Relaxed structures from a DFT study of interstitial H in amorphous In-Ga-Zn oxide (In:Ga:Zn = 5:1:3)

They can include metastable forms and reference structures, such as a clean host or a free molecule. Learned potentials proposed many of the starting structures, and made any amorphous part.

A periodic cell (Ga8In40O96Zn24), relaxed in r2SCAN:
168
Lattice="12.8931 0 0 0 12.8931 0 0 0 12.8931" pbc="T T T"
Zn 9.583 2.787 0.008
O 4.231 10.027 0.139
O 7.338 11.025 0.096
O 7.63 3.016 0.154
O 5.863 7.873 0.359
O 12.033 8.363 0.387
O 12.701 0.373 0.46
In 1.356 4.719 0.665
In 6.074 1.737 0.911
O 4.179 2.686 0.937
O 3.231 5.871 0.871
O 12.526 3.054 1.04
O 8.935 8.368 1.015
In 3.812 7.895 1.143
Zn 0.572 7.711 1.376
Zn 0.875 11.856 1.474
O 9.594 5.511 1.618
O 12.665 5.825 1.635
In 10.866 9.695 1.639
O 6.144 5.326 1.699
Zn 7.091 8.671 1.741
Zn 4.513 11.248 1.65
O 5.695 12.808 1.799
O 9.66 2.794 2.032
In 7.947 4.178 1.987
Ga 12.577 1.489 2.14
In 4.232 4.519 2.134
In 7.551 11.517 2.132
Zn 2.81 1.926 2.152
O 2.24 3.79 2.363
In 11.253 4.284 2.369
Ga 9.378 7.135 2.382
O 2.038 8.066 2.486
O 6.01 10.134 2.506
O 2.747 11.196 2.493
O 1.378 0.728 2.598
O 12.596 10.681 2.562
O 9.338 10.637 2.807
O 11.193 0.448 2.856
O 6.711 2.602 2.865
O 4.667 7.844 3.085
O 7.859 7.709 3.317
O 10.719 8.062 3.252
In 9.371 1.252 3.51
O 12.427 2.895 3.62
In 6.177 6.481 3.618
In 1.484 9.832 3.603
O 3.916 1.467 3.734
Zn 1.094 4.097 3.841
O 7.591 12.872 3.794
Zn 5.683 0.535 3.896
O 7.737 5.047 3.974
O 4.429 5.301 4.148
In 2.726 12.568 4.108
O 10.879 5.334 4.186
In 2.87 7.057 4.246
In 11.679 11.912 4.326
Zn 9.375 9.266 4.358
In 5.174 9.642 4.39
O 1.131 5.837 4.625
In 12.139 6.893 4.556
O 0.442 8.529 4.784
O 4.672 11.699 4.824
In 7.073 3.244 4.918
O 3.168 9.163 4.918
O 0.995 11.474 4.946
O 9.127 2.667 5.05
O 7.322 9.96 5.161
O 9.783 12.882 5.234
O 10.809 10.258 5.291
Zn 0.055 2.34 5.525
O 1.75 3.248 5.519
Zn 10.417 4.092 5.524
Zn 8.425 5.962 5.545
O 5.923 7.619 5.629
In 3.656 2.346 5.685
In 8.103 11.804 5.733
O 12.251 0.588 5.816
O 5.803 1.848 5.811
O 2.87 0.43 6.102
O 8.851 7.771 6.13
O 6.838 4.78 6.426
O 3.1 6.724 6.374
In 12.377 9.431 6.373
Zn 1.986 5.009 6.499
In 5.013 5.89 6.542
Ga 7.253 8.643 6.472
In 10.289 1.346 6.719
O 11.74 7.387 6.71
O 11.574 3.102 6.763
Zn 2.898 8.672 6.806
O 3.922 4.004 6.926
O 9.542 5.123 6.943
In 0.952 12.57 6.856
In 4.267 11.903 7.027
O 6.465 12.146 7.081
O 4.288 9.818 7.623
O 1.174 8.792 7.7
O 12.492 11.077 7.676
O 9.033 11.497 7.663
In 6.491 1.304 7.833
O 8.53 2.021 7.77
In 9.932 7.198 7.918
O 1.141 1.399 8.131
In 8.02 4.236 8.135
O 0.868 5.199 8.11
Zn 11.871 4.346 8.171
O 7.139 9.163 8.207
O 2.305 11.773 8.301
O 4.58 0.591 8.528
In 0.087 7.12 8.472
O 5.158 5.75 8.638
O 10.954 0.813 8.682
Ga 4.587 3.986 8.664
In 10.706 11.058 8.805
In 7.344 11.21 8.86
O 6.228 3.183 8.963
O 10.686 8.915 9.048
Zn 2.716 0.807 9.125
O 11.228 5.896 9.113
O 8.344 6.313 9.093
Ga 12.578 1.553 9.155
In 1.066 10.305 9.225
Ga 4.477 9.654 9.427
Zn 7.21 7.807 9.629
O 7.228 0.334 9.668
O 3.237 3.306 9.676
O 12.521 3.313 9.815
In 9.168 1.186 9.873
O 8.726 3.476 10.093
In 1.488 4.458 10.081
O 2.6 6.289 10.224
O 5.602 10.991 10.207
Zn 4.51 6.375 10.341
O 0.364 8.231 10.269
O 5.288 8.206 10.326
O 2.843 9.807 10.313
Zn 5.282 0.218 10.443
O 12.27 10.857 10.428
O 9.609 11.929 10.451
In 9.712 5.344 10.64
O 12.889 0.83 10.828
O 3.183 0.721 11.062
In 6.857 3.628 11.124
O 7.921 9.033 11.086
In 11.45 8.952 11.206
Ga 1.512 7.24 11.321
O 5.101 4.76 11.505
O 5.677 1.797 11.642
O 10.4 7.126 11.565
O 10.327 1.432 11.721
In 3.734 2.741 11.683
O 7.816 5.733 11.809
Zn 8.816 10.73 11.81
In 11.441 12.379 11.816
Zn 1.526 0.206 11.862
In 12.252 2.665 11.893
O 0.491 5.783 11.85
O 1.672 3.317 11.973
In 6.055 9.632 11.955
Ga 2.627 10.036 12.12
O 10.773 4.265 12.17
Zn 8.597 7.525 12.22
O 10.596 10.581 12.611
O 1.505 11.33 12.583
Zn 6.108 5.994 12.736
O 2.143 8.302 12.668
Zn 11.582 6.157 12.801
